Relaxed crystal structures

CaAgBi (Pnma), relaxed in r2SCAN:
{"group": "Pnma", "cell": {"a": 7.87, "b": 4.662, "c": 8.699}, "sites": [["Ca", "4c", 0.0279, 0.25, 0.6952], ["Ag", "4c", 0.1261, 0.25, 0.0599], ["Bi", "4c", 0.2489, 0.25, 0.382]]}

CaAgBi (P-62m), relaxed in r2SCAN:
{"group": "P-62m", "cell": {"a": 7.703, "c": 4.631}, "sites": [["Ca", "3g", 0.5804, 0, 0.5], ["Ag", "3f", 0.2469, 0, 0], ["Bi", "1b", 0, 0, 0.5], ["Bi", "2c", "1/3", "2/3", 0]]}

SrCaAg2Bi2 (P21/m), relaxed in PBEsol:
{"group": "P2_1/m", "cell": {"a": 8.15, "b": 4.781, "c": 8.386, "beta": 91.26}, "sites": [["Ca", "2e", 0.0111, 0.25, 0.7112], ["Sr", "2e", 0.498, 0.25, 0.7643], ["Ag", "2e", 0.126, 0.25, 0.0708], ["Ag", "2e", 0.7434, 0.25, 0.4205], ["Bi", "2e", 0.2594, 0.25, 0.3973], ["Bi", "2e", 0.7571, 0.25, 0.084]]}

Ca2Ag2BiAs (P21/m), relaxed in r2SCAN:
{"group": "P2_1/m", "cell": {"a": 7.586, "b": 4.454, "c": 8.527, "beta": 89.7}, "sites": [["Ca", "2e", 0.0401, 0.25, 0.6993], ["Ca", "2e", 0.5212, 0.25, 0.8222], ["Ag", "2e", 0.1276, 0.25, 0.0508], ["Ag", "2e", 0.6424, 0.25, 0.4224], ["Bi", "2e", 0.2529, 0.25, 0.3767], ["As", "2e", 0.7504, 0.25, 0.1157]]}

CaAgBi (Pnnm), relaxed in r2SCAN:
{"group": "Pnnm", "cell": {"a": 7.878, "b": 8.459, "c": 4.859}, "sites": [["Ca", "2b", 0, 0, 0.5], ["Ca", "2c", 0, 0.5, 0], ["Ag", "4g", 0.185, 0.8264, 0], ["Bi", "4g", 0.2239, 0.1679, 0]]}
